Relaxed structures from a DFT study of these cases:
- tetrakis(dimethylamido)hafnium adsorbed on a full inhibitor layer of N,N-dimethylaniline (bound by PhNMe2 → C8H10N* + ½ H2; 1.9 per nm²) on bare Ru(0001)
- the reaction Hf(NMe2)4 → C8H23HfN4* + H* (by C-H scission; Hf(NMe2)4 = tetrakis(dimethylamido)hafnium) at a full inhibitor layer of N,N-dimethylaniline (bound by PhNMe2 → C8H10N* + ½ H2; 1.9 per nm²) on bare Ru(0001)
- the reaction Hf(NMe2)4 → Hf(NMe2)3* + NMe2* (Hf(NMe2)4 = tetrakis(dimethylamido)hafnium) at a full inhibitor layer of N,N-dimethylaniline (bound by PhNMe2 → C8H10N* + ½ H2; 1.9 per nm²) on bare Ru(0001)
- the reaction [C8H10N]* + Hf(NMe2)4 → NMe2* + [C8H10N]Hf(NMe2)3* (Hf(NMe2)4 = tetrakis(dimethylamido)hafnium) at a full inhibitor layer of N,N-dimethylaniline (bound by PhNMe2 → C8H10N* + ½ H2; 1.9 per nm²) on bare Ru(0001)
- tetrakis(dimethylamido)hafnium adsorbed on a full inhibitor layer of N,N-dimethylaniline (bound by PhNMe2 → C8H10N* + ½ H2; 1.9 per nm²), less one molecule per cell, on bare Ru(0001)
- the reaction Hf(NMe2)4 → C8H23HfN4* + H* (by C-H scission; Hf(NMe2)4 = tetrakis(dimethylamido)hafnium) at a full inhibitor layer of N,N-dimethylaniline (bound by PhNMe2 → C8H10N* + ½ H2; 1.9 per nm²), less one molecule per cell, on bare Ru(0001)

They can include metastable forms and reference structures, such as a clean host or a free molecule. Learned potentials proposed many of the starting structures, and made any amorphous part.

A slab (C32H54HfN7Ru100), relaxed in r2SCAN+rVV10 with the first 50 atoms held:
194
Lattice="13.485 0 0 -6.7425 11.6784 0 0 0 30" pbc="T T F"
Ru 0 1.557 6
Ru 2.697 1.557 6
Ru 5.394 1.557 6
Ru 8.091 1.557 6
Ru 10.788 1.557 6
Ru -1.349 3.893 6
Ru 1.348 3.893 6
Ru 4.045 3.893 6
Ru 6.742 3.893 6
Ru 9.439 3.893 6
Ru -2.697 6.229 6
Ru 0 6.229 6
Ru 2.697 6.229 6
Ru 5.394 6.229 6
Ru 8.091 6.229 6
Ru -4.046 8.564 6
Ru -1.349 8.564 6
Ru 1.348 8.564 6
Ru 4.045 8.564 6
Ru 6.742 8.564 6
Ru -5.394 10.9 6
Ru -2.697 10.9 6
Ru 0 10.9 6
Ru 2.697 10.9 6
Ru 5.394 10.9 6
Ru 1.348 0.779 8.126
Ru 4.045 0.779 8.126
Ru 6.742 0.779 8.126
Ru 9.439 0.779 8.126
Ru 12.136 0.779 8.126
Ru 0 3.114 8.126
Ru 2.697 3.114 8.126
Ru 5.394 3.114 8.126
Ru 8.091 3.114 8.126
Ru 10.788 3.114 8.126
Ru -1.349 5.45 8.126
Ru 1.348 5.45 8.126
Ru 4.045 5.45 8.126
Ru 6.742 5.45 8.126
Ru 9.439 5.45 8.126
Ru -2.697 7.786 8.126
Ru 0 7.786 8.126
Ru 2.697 7.786 8.126
Ru 5.394 7.786 8.126
Ru 8.091 7.786 8.126
Ru -4.046 10.121 8.126
Ru -1.349 10.121 8.126
Ru 1.348 10.121 8.126
Ru 4.045 10.121 8.126
Ru 6.742 10.121 8.126
Ru 8.094 1.537 10.23
Ru -0.003 1.559 10.224
Ru 2.707 1.574 10.237
Ru 5.403 1.566 10.239
Ru 10.788 1.557 10.244
Ru 1.34 3.901 10.245
Ru 6.744 3.904 10.247
Ru 9.435 3.874 10.221
Ru -2.67 6.243 10.232
Ru 2.695 6.226 10.249
Ru 5.403 6.231 10.222
Ru 8.069 6.235 10.234
Ru -1.339 8.568 10.239
Ru 1.345 8.571 10.246
Ru 4.051 8.56 10.244
Ru -0.003 10.897 10.243
Ru -1.359 3.887 10.255
Ru 4.046 3.888 10.264
Ru 0.013 6.229 10.255
Ru 6.748 8.548 10.285
Ru -4.041 8.563 10.253
Ru -5.386 10.896 10.258
Ru -2.702 10.893 10.262
Ru 2.701 10.888 10.263
Ru 5.4 10.9 10.254
Ru 1.319 0.781 12.29
Ru 4.091 0.773 12.321
Ru 6.728 0.786 12.263
Ru 9.44 0.778 12.276
Ru 12.111 0.793 12.283
Ru 5.403 3.127 12.281
Ru 10.744 3.108 12.344
Ru 1.361 5.446 12.288
Ru 9.487 5.441 12.264
Ru -1.353 5.476 12.271
Ru 4.106 5.457 12.272
Ru -2.716 7.795 12.333
Ru 2.718 7.756 12.298
Ru -1.325 10.14 12.273
Ru 4.103 10.135 12.317
Ru 6.778 10.114 12.282
Ru 8.066 3.046 12.353
Ru -0.047 3.129 12.377
Ru 2.731 3.189 12.395
Ru 6.743 5.425 12.359
Ru 0.011 7.755 12.41
Ru 5.4 7.813 12.369
Ru 8.137 7.773 12.375
Ru -4.029 10.182 12.358
Ru 1.325 10.175 12.402
C 8.866 5.705 14.337
C 1.111 1.038 14.422
C 2.475 1.469 14.38
C 0.065 2.058 14.413
C 10.102 3.477 14.418
C 1.783 3.841 14.435
C 10.076 4.938 14.37
C 7.555 5.052 14.381
C -3.243 7.699 14.393
C 2.497 7.76 14.444
C 5.221 8.572 14.364
C 2.812 9.156 14.411
C -3.547 10.794 14.367
N 3.558 0.542 14.457
C 8.789 2.843 14.475
C 2.818 2.864 14.508
C 0.381 3.452 14.472
C 7.587 3.596 14.472
N 8.875 7.151 14.485
C 1.097 7.359 14.469
C 0.053 8.319 14.529
N 4.164 9.613 14.453
C 0.401 9.72 14.473
C 1.764 10.147 14.506
H -2.481 5.421 14.656
H 6.143 9.076 14.667
H -2.637 10.272 14.669
H -0.916 1.741 14.762
H 8.739 1.816 14.828
H 6.677 3.112 14.815
H 2.052 4.829 14.796
H 3.228 7.065 14.829
H -0.342 10.432 14.808
H 0.879 0.076 14.864
H 3.77 3.154 14.927
H -0.33 4.142 14.91
H 0.877 6.37 14.852
H -3.286 8.675 14.854
H 1.991 11.132 14.887
H 6.778 5.529 14.975
H -2.56 7.103 15.012
H -0.893 8.049 14.978
H 10.872 3.045 15.062
H 5.041 7.768 15.092
H -4.331 10.542 15.097
H 5.042 1.778 15.317
H 5.488 10.966 15.306
H 3.823 11.519 15.323
H 5.282 0.056 15.523
C 4.532 0.841 15.519
C 4.458 10.647 15.458
H 7.168 7.263 15.742
C 8.197 7.609 15.711
H 8.197 8.699 15.712
H 4.55 5.379 15.779
H 4.039 0.881 16.497
H -0.738 5.898 16.451
H 4.34 10.239 16.47
H 8.738 7.245 16.594
H 1.318 2.615 16.838
H 5.441 3.277 16.83
C 4.377 5.693 16.827
H 3.588 6.451 16.815
H 0.97 7.665 17.135
H 5.304 6.182 17.17
H -0.704 4.342 17.302
C -0.546 5.417 17.424
H 1.759 1.022 17.461
H 0.118 1.652 17.707
C 1.183 1.934 17.689
N 4.009 4.586 17.678
C 5.093 3.638 17.809
N 0.787 5.691 17.905
H -1.316 5.795 18.115
C 1.009 7.116 18.087
H 5.968 4.088 18.304
H 4.782 2.769 18.397
H 1.993 7.303 18.535
Hf 2.236 4.475 18.689
H 0.258 7.561 18.758
N 1.612 2.558 18.923
H 2.111 0.772 19.934
C 1.499 1.679 20.061
H 0.462 1.347 20.217
H 4.757 5.193 20.484
N 2.667 5.151 20.55
H 0.6 5.273 20.923
H 1.833 2.187 20.966
C 3.942 5.441 21.165
C 1.554 5.491 21.415
H 4.033 6.505 21.43
H 1.552 6.559 21.681
H 4.085 4.866 22.092
H 1.578 4.918 22.354

A slab (C32H54HfN7Ru100), relaxed in r2SCAN+rVV10 with the first 50 atoms held:
194
Lattice="13.485 0 0 -6.7425 11.6784 0 0 0 30" pbc="T T F"
Ru 0 1.557 6
Ru 2.697 1.557 6
Ru 5.394 1.557 6
Ru 8.091 1.557 6
Ru 10.788 1.557 6
Ru -1.349 3.893 6
Ru 1.348 3.893 6
Ru 4.045 3.893 6
Ru 6.742 3.893 6
Ru 9.439 3.893 6
Ru -2.697 6.229 6
Ru 0 6.229 6
Ru 2.697 6.229 6
Ru 5.394 6.229 6
Ru 8.091 6.229 6
Ru -4.046 8.564 6
Ru -1.349 8.564 6
Ru 1.348 8.564 6
Ru 4.045 8.564 6
Ru 6.742 8.564 6
Ru -5.394 10.9 6
Ru -2.697 10.9 6
Ru 0 10.9 6
Ru 2.697 10.9 6
Ru 5.394 10.9 6
Ru 1.348 0.779 8.126
Ru 4.045 0.779 8.126
Ru 6.742 0.779 8.126
Ru 9.439 0.779 8.126
Ru 12.136 0.779 8.126
Ru 0 3.114 8.126
Ru 2.697 3.114 8.126
Ru 5.394 3.114 8.126
Ru 8.091 3.114 8.126
Ru 10.788 3.114 8.126
Ru -1.349 5.45 8.126
Ru 1.348 5.45 8.126
Ru 4.045 5.45 8.126
Ru 6.742 5.45 8.126
Ru 9.439 5.45 8.126
Ru -2.697 7.786 8.126
Ru 0 7.786 8.126
Ru 2.697 7.786 8.126
Ru 5.394 7.786 8.126
Ru 8.091 7.786 8.126
Ru -4.046 10.121 8.126
Ru -1.349 10.121 8.126
Ru 1.348 10.121 8.126
Ru 4.045 10.121 8.126
Ru 6.742 10.121 8.126
Ru 8.091 1.548 10.234
Ru 0.002 1.559 10.227
Ru 2.706 1.573 10.239
Ru 10.787 1.556 10.248
Ru 1.336 3.899 10.236
Ru 6.75 3.881 10.233
Ru 9.437 3.889 10.224
Ru -2.693 6.232 10.249
Ru 0 6.228 10.243
Ru 2.689 6.226 10.247
Ru 5.401 6.231 10.237
Ru 8.073 6.236 10.247
Ru -1.341 8.568 10.237
Ru 1.341 8.569 10.242
Ru 4.047 8.563 10.241
Ru -0.003 10.896 10.247
Ru 5.4 1.571 10.251
Ru -1.352 3.891 10.254
Ru 4.053 3.882 10.26
Ru 6.748 8.549 10.277
Ru -4.041 8.564 10.253
Ru -5.388 10.898 10.259
Ru -2.702 10.893 10.263
Ru 2.696 10.893 10.251
Ru 5.401 10.903 10.252
Ru 1.322 0.78 12.3
Ru 4.094 0.77 12.323
Ru 6.747 0.786 12.265
Ru 9.463 0.784 12.271
Ru 12.105 0.792 12.283
Ru 5.411 3.129 12.295
Ru 10.786 3.086 12.273
Ru 1.341 5.441 12.281
Ru 9.466 5.413 12.317
Ru -1.359 5.456 12.271
Ru 4.056 5.476 12.26
Ru -2.72 7.762 12.326
Ru 2.705 7.76 12.294
Ru -1.326 10.136 12.276
Ru 4.089 10.146 12.314
Ru 6.773 10.112 12.279
Ru 8.128 3.031 12.403
Ru -0.056 3.128 12.394
Ru 2.738 3.192 12.39
Ru 6.684 5.451 12.368
Ru 0.002 7.747 12.412
Ru 5.375 7.829 12.358
Ru 8.137 7.82 12.376
Ru -4.028 10.178 12.354
Ru 1.323 10.172 12.396
C 1.094 1.049 14.434
C 2.466 1.454 14.375
C 0.07 2.092 14.443
C 1.819 3.844 14.431
C 6.623 4.275 14.425
C 9.449 4.861 14.441
C 8.49 5.916 14.372
C -3.202 7.573 14.383
C 2.468 7.771 14.438
C 5.186 8.579 14.363
C 2.782 9.169 14.405
C -3.58 10.771 14.369
N 3.544 0.517 14.458
C 2.835 2.845 14.493
C 7.573 3.184 14.493
C 0.414 3.476 14.485
C 8.968 3.481 14.451
C 7.067 5.628 14.453
N 8.837 7.301 14.545
C 1.068 7.37 14.474
C 0.023 8.329 14.526
N 4.137 9.625 14.45
C 0.372 9.73 14.459
C 1.735 10.16 14.501
H 6.113 9.078 14.665
H -2.697 10.23 14.71
H -0.913 1.8 14.806
H 9.66 2.729 14.819
H 5.61 4.085 14.772
H 2.104 4.827 14.795
H 3.197 7.082 14.837
H -0.374 10.445 14.783
H 0.846 0.091 14.875
H 7.241 2.238 14.905
H 3.786 3.107 14.929
H -0.281 4.185 14.916
H 10.43 5.041 14.863
H 0.852 6.382 14.865
H 6.407 6.377 14.862
H -2.613 6.817 14.917
H -3.016 8.518 14.885
H 1.96 11.15 14.873
H -0.923 8.058 14.972
H 4.994 7.785 15.102
H -4.393 10.554 15.074
H 5.04 1.731 15.341
H 5.46 10.976 15.307
H 3.794 11.528 15.319
C 4.505 0.804 15.536
C 4.429 10.656 15.458
H 5.237 0.003 15.563
C 8.337 7.856 15.819
H -4.995 8.932 15.815
H 4.237 5.433 15.974
H 7.279 7.655 15.957
H -0.974 5.885 16.298
H 3.994 0.859 16.504
H 4.309 10.248 16.469
H 8.899 7.415 16.653
H 1.435 2.534 16.853
H 4.981 3.274 17.031
C 4.056 5.765 17.015
H 3.298 6.552 16.977
H 0.655 7.692 17.121
H -1.02 4.358 17.202
C -0.878 5.437 17.301
H 4.997 6.218 17.369
H 0.102 1.552 17.464
H 1.777 1.012 17.688
C 1.122 1.899 17.691
N 3.629 4.679 17.863
N 0.402 5.73 17.901
H -1.712 5.835 17.901
C 4.66 3.674 18.005
C 0.602 7.158 18.08
H 5.56 4.081 18.491
H 4.303 2.833 18.608
H 1.537 7.354 18.619
H -0.21 7.611 18.67
Hf 1.812 4.548 18.789
N 1.191 2.621 18.944
H -0.199 1.416 19.983
C 0.828 1.801 20.075
H 1.491 0.927 20.171
N 2.074 5.237 20.679
H 4.161 5.354 20.784
H -0.02 5.29 20.88
H 0.894 2.376 21
C 3.283 5.568 21.396
C 0.883 5.532 21.451
H 0.824 6.597 21.723
H 3.314 6.635 21.67
H 3.372 4.994 22.331
H 0.848 4.952 22.385

A slab (C32H54HfN7Ru100), relaxed in r2SCAN+rVV10 with the first 50 atoms held:
194
Lattice="13.485 0 0 -6.7425 11.6784 0 0 0 30" pbc="T T F"
Ru 0 1.557 6
Ru 2.697 1.557 6
Ru 5.394 1.557 6
Ru 8.091 1.557 6
Ru 10.788 1.557 6
Ru -1.349 3.893 6
Ru 1.348 3.893 6
Ru 4.045 3.893 6
Ru 6.742 3.893 6
Ru 9.439 3.893 6
Ru -2.697 6.229 6
Ru 0 6.229 6
Ru 2.697 6.229 6
Ru 5.394 6.229 6
Ru 8.091 6.229 6
Ru -4.046 8.564 6
Ru -1.349 8.564 6
Ru 1.348 8.564 6
Ru 4.045 8.564 6
Ru 6.742 8.564 6
Ru -5.394 10.9 6
Ru -2.697 10.9 6
Ru 0 10.9 6
Ru 2.697 10.9 6
Ru 5.394 10.9 6
Ru 1.348 0.779 8.126
Ru 4.045 0.779 8.126
Ru 6.742 0.779 8.126
Ru 9.439 0.779 8.126
Ru 12.136 0.779 8.126
Ru 0 3.114 8.126
Ru 2.697 3.114 8.126
Ru 5.394 3.114 8.126
Ru 8.091 3.114 8.126
Ru 10.788 3.114 8.126
Ru -1.349 5.45 8.126
Ru 1.348 5.45 8.126
Ru 4.045 5.45 8.126
Ru 6.742 5.45 8.126
Ru 9.439 5.45 8.126
Ru -2.697 7.786 8.126
Ru 0 7.786 8.126
Ru 2.697 7.786 8.126
Ru 5.394 7.786 8.126
Ru 8.091 7.786 8.126
Ru -4.046 10.121 8.126
Ru -1.349 10.121 8.126
Ru 1.348 10.121 8.126
Ru 4.045 10.121 8.126
Ru 6.742 10.121 8.126
Ru 8.088 1.538 10.222
Ru -0.011 1.553 10.213
Ru 2.702 1.568 10.23
Ru 5.405 1.566 10.234
Ru 10.788 1.56 10.243
Ru -1.356 3.892 10.245
Ru 1.342 3.908 10.242
Ru 4.044 3.887 10.244
Ru 6.742 3.9 10.234
Ru 9.436 3.877 10.212
Ru -2.67 6.243 10.236
Ru 2.695 6.226 10.243
Ru 5.395 6.222 10.248
Ru 8.082 6.231 10.245
Ru -1.34 8.568 10.234
Ru 4.054 8.571 10.225
Ru -5.405 10.884 10.249
Ru -0.006 10.897 10.236
Ru 2.704 10.884 10.244
Ru 0.014 6.24 10.26
Ru -4.041 8.565 10.251
Ru 1.341 8.564 10.255
Ru 6.762 8.579 10.321
Ru -2.703 10.892 10.256
Ru 5.402 10.895 10.275
Ru 1.32 0.777 12.266
Ru 4.089 0.782 12.3
Ru 6.721 0.779 12.259
Ru 9.42 0.769 12.26
Ru 12.107 0.82 12.311
Ru 8.068 3.036 12.348
Ru 5.408 3.121 12.265
Ru 10.752 3.096 12.321
Ru 6.8 5.414 12.333
Ru 9.492 5.443 12.27
Ru -1.341 5.477 12.273
Ru 1.357 5.453 12.285
Ru 4.091 5.482 12.333
Ru 5.424 7.735 12.293
Ru -2.712 7.781 12.338
Ru 8.136 7.766 12.349
Ru -1.337 10.135 12.266
Ru 4.026 10.101 12.293
Ru -4.021 10.186 12.347
Ru -0.046 3.126 12.358
Ru 2.721 3.164 12.354
Ru 0.005 7.774 12.438
Ru 2.711 7.8 12.354
Ru 1.34 10.169 12.387
Ru 6.779 10.08 12.492
H 5.396 10.945 13.268
C 8.989 5.621 14.346
C -3.484 10.838 14.331
N 3.6 0.596 14.433
C 1.168 1.05 14.393
C 2.511 1.516 14.378
C 0.072 2.003 14.411
C 10.155 3.364 14.405
C 1.7 3.842 14.363
C 10.176 4.821 14.364
C 7.661 5.003 14.359
C 4.314 6.103 14.37
C 2.321 7.493 14.435
C -3.132 7.627 14.419
C 2.923 8.805 14.363
C 8.823 2.764 14.453
C 2.793 2.923 14.472
C 0.325 3.401 14.466
C 7.639 3.549 14.467
H 5.057 6.947 14.465
C 0.858 7.4 14.517
C 0.055 8.573 14.541
C 0.688 9.88 14.504
C 2.103 10 14.455
H -2.566 10.329 14.639
H 1.949 4.869 14.652
H -2.377 5.295 14.661
N 9.034 7.027 14.668
H 6.097 8.63 14.709
H 3.946 8.873 14.714
H 7.806 9.082 14.746
C 6.799 9.478 14.679
H 0.942 0.058 14.754
H -0.883 1.625 14.765
H 8.75 1.735 14.801
H 6.721 3.093 14.825
H -3.18 8.622 14.848
H 2.567 10.906 14.831
H 3.73 3.281 14.874
H -0.403 4.072 14.913
H 4.79 5.284 14.927
H 6.892 5.533 14.923
H 0.127 10.719 14.895
H 10.917 2.893 15.026
N 3.076 6.435 15.045
H 0.454 6.491 14.953
H -2.348 7.087 14.973
H -0.932 8.514 14.98
H 4.766 11.23 15.046
H -4.263 10.565 15.067
H 5.44 0.216 15.325
H 4.971 1.906 15.371
C 4.601 0.89 15.472
N 6.559 10.362 15.773
C 5.18 10.774 15.958
C 8.615 7.228 16.073
H 7.575 6.937 16.216
H 4.533 9.934 16.245
H -4.768 8.278 16.341
H 4.163 0.731 16.464
C 3.207 6.594 16.489
H -2.92 9.476 16.65
H 9.259 6.637 16.739
H 3.902 7.407 16.76
H 5.095 11.518 16.758
H 3.579 5.664 16.924
H 2.23 6.816 16.924
H 1.368 3.129 17.046
H -1.107 2.691 17.254
Hf -5.912 11.067 17.436
H 2.495 1.884 17.595
C -2.828 9.899 17.648
H 5.957 8.545 17.717
H -1.875 10.451 17.687
N 0.462 1.368 17.793
C 1.53 2.35 17.806
N -3.947 10.754 17.967
C -0.81 2.003 18.062
H 11.881 1.265 18.192
H -2.74 9.064 18.36
C 5.809 8.921 18.733
H 1.605 2.854 18.783
H 4.724 8.987 18.911
N 6.461 10.203 18.908
H -0.765 2.596 18.988
H 3.877 0.274 19.345
C -3.76 11.312 19.302
H 6.204 8.164 19.429
H 2.133 0.258 19.599
H -3.646 10.525 20.062
C 6.273 10.709 20.25
H 13.446 0.029 20.352
H 5.203 10.784 20.498
H 6.734 10.059 21.009

A slab (C32H54HfN7Ru100), relaxed in r2SCAN+rVV10 with the first 50 atoms held:
194
Lattice="13.485 0 0 -6.7425 11.6784 0 0 0 30" pbc="T T F"
Ru 0 1.557 6
Ru 2.697 1.557 6
Ru 5.394 1.557 6
Ru 8.091 1.557 6
Ru 10.788 1.557 6
Ru -1.349 3.893 6
Ru 1.348 3.893 6
Ru 4.045 3.893 6
Ru 6.742 3.893 6
Ru 9.439 3.893 6
Ru -2.697 6.229 6
Ru 0 6.229 6
Ru 2.697 6.229 6
Ru 5.394 6.229 6
Ru 8.091 6.229 6
Ru -4.046 8.564 6
Ru -1.349 8.564 6
Ru 1.348 8.564 6
Ru 4.045 8.564 6
Ru 6.742 8.564 6
Ru -5.394 10.9 6
Ru -2.697 10.9 6
Ru 0 10.9 6
Ru 2.697 10.9 6
Ru 5.394 10.9 6
Ru 1.348 0.779 8.126
Ru 4.045 0.779 8.126
Ru 6.742 0.779 8.126
Ru 9.439 0.779 8.126
Ru 12.136 0.779 8.126
Ru 0 3.114 8.126
Ru 2.697 3.114 8.126
Ru 5.394 3.114 8.126
Ru 8.091 3.114 8.126
Ru 10.788 3.114 8.126
Ru -1.349 5.45 8.126
Ru 1.348 5.45 8.126
Ru 4.045 5.45 8.126
Ru 6.742 5.45 8.126
Ru 9.439 5.45 8.126
Ru -2.697 7.786 8.126
Ru 0 7.786 8.126
Ru 2.697 7.786 8.126
Ru 5.394 7.786 8.126
Ru 8.091 7.786 8.126
Ru -4.046 10.121 8.126
Ru -1.349 10.121 8.126
Ru 1.348 10.121 8.126
Ru 4.045 10.121 8.126
Ru 6.742 10.121 8.126
Ru 8.085 1.536 10.215
Ru -0.003 1.557 10.209
Ru 2.703 1.568 10.232
Ru 5.403 1.564 10.234
Ru 10.789 1.557 10.25
Ru -1.359 3.892 10.242
Ru 1.345 3.908 10.24
Ru 4.043 3.886 10.242
Ru 6.742 3.899 10.232
Ru 9.437 3.873 10.206
Ru -2.668 6.248 10.229
Ru 2.694 6.229 10.245
Ru 5.394 6.224 10.247
Ru 8.078 6.233 10.239
Ru -1.341 8.569 10.234
Ru 4.055 8.572 10.229
Ru -0.007 10.896 10.238
Ru 0.016 6.239 10.256
Ru -4.043 8.566 10.256
Ru 1.341 8.567 10.255
Ru 6.76 8.576 10.322
Ru -5.404 10.883 10.251
Ru -2.704 10.892 10.261
Ru 2.704 10.884 10.256
Ru 5.411 10.889 10.284
Ru 1.312 0.781 12.269
Ru 4.086 0.778 12.308
Ru 6.723 0.782 12.257
Ru 9.414 0.774 12.278
Ru 12.126 0.787 12.306
Ru 8.069 3.035 12.339
Ru -0.048 3.144 12.343
Ru 5.409 3.116 12.262
Ru 10.749 3.113 12.317
Ru 6.801 5.403 12.326
Ru 9.493 5.439 12.25
Ru -1.348 5.477 12.267
Ru 1.359 5.453 12.283
Ru 4.091 5.488 12.327
Ru 5.422 7.731 12.308
Ru -2.719 7.789 12.341
Ru 2.705 7.809 12.348
Ru -1.335 10.133 12.268
Ru 4.067 10.106 12.303
Ru 2.726 3.171 12.364
Ru 0.003 7.764 12.438
Ru 8.137 7.756 12.361
Ru 6.75 10.113 12.444
Ru -4.026 10.192 12.356
Ru 1.317 10.161 12.395
H 10.795 0.048 13.323
C 7.642 4.976 14.343
C 8.958 5.62 14.31
C 4.37 6.2 14.318
N 3.572 0.607 14.443
C 1.143 1.103 14.379
C 2.498 1.545 14.365
C 0.077 2.093 14.375
C 8.855 2.764 14.448
C 10.172 3.393 14.401
C 0.364 3.487 14.432
C 1.754 3.895 14.368
C 10.163 4.849 14.353
H 5.109 7.075 14.351
C 2.345 7.541 14.433
C -3.198 7.647 14.413
C 2.858 8.891 14.369
C -3.537 10.851 14.358
C 2.815 2.943 14.484
C 7.654 3.523 14.461
C 0.891 7.362 14.51
C 0.012 8.48 14.545
C 0.563 9.822 14.508
C 1.965 10.028 14.482
H -2.4 5.342 14.648
N 8.96 7.036 14.592
H -0.891 1.75 14.725
H 2.027 4.908 14.673
H 5.873 8.856 14.692
H 3.88 9.034 14.707
H 7.625 9.075 14.704
C 6.679 9.604 14.675
H -2.638 10.325 14.69
H 0.902 0.145 14.819
H 8.804 1.735 14.794
H 6.75 3.049 14.83
H 3.763 3.27 14.884
H -0.353 4.169 14.881
H 4.9 5.426 14.888
H 6.88 5.483 14.934
H 0.539 6.426 14.932
H -3.265 8.632 14.861
H -0.059 10.631 14.872
H 2.379 10.959 14.854
H 10.943 2.942 15.026
N 3.162 6.526 15.038
H -2.44 7.094 14.989
H -0.967 8.359 14.985
H -4.35 10.603 15.062
H 4.943 11.579 15.111
H 5.076 1.858 15.238
H 5.302 0.139 15.51
C 4.561 0.932 15.482
N 6.583 10.45 15.828
H 7.358 7.117 15.998
C 8.439 7.252 15.96
C 5.267 11.045 16.014
H 4.498 10.291 16.243
H 8.673 8.26 16.291
H 4.072 1.019 16.46
C 3.343 6.724 16.471
H 8.921 6.543 16.644
H 4.008 7.573 16.695
H 12.002 0.083 16.849
H 3.774 5.821 16.912
H 2.374 6.911 16.94
H -0.09 1.981 16.974
H 1.45 2.836 17.06
H -2.917 10.611 17.093
H -2.592 8.879 17.23
C 0.758 2.194 17.626
Hf -5.917 10.741 17.65
C -2.986 9.757 17.768
H 5.717 8.586 17.88
N 1.397 0.972 18.07
N -4.349 9.552 18.208
H 3.243 1.915 18.512
H 0.388 2.78 18.481
H -2.313 9.946 18.618
H -4.015 7.528 18.724
H 4.329 9.3 18.714
C 5.403 9.075 18.81
C 2.486 1.268 18.983
N 6.192 10.264 19.053
C -4.413 8.458 19.157
H 2.979 0.352 19.314
H 8.045 8.276 19.474
H 5.511 8.339 19.621
H 2.126 1.801 19.876
H -3.814 8.673 20.055
H 4.76 11.262 20.246
C 5.812 10.94 20.269
H 13.175 0.147 20.42
H 5.93 10.288 21.147
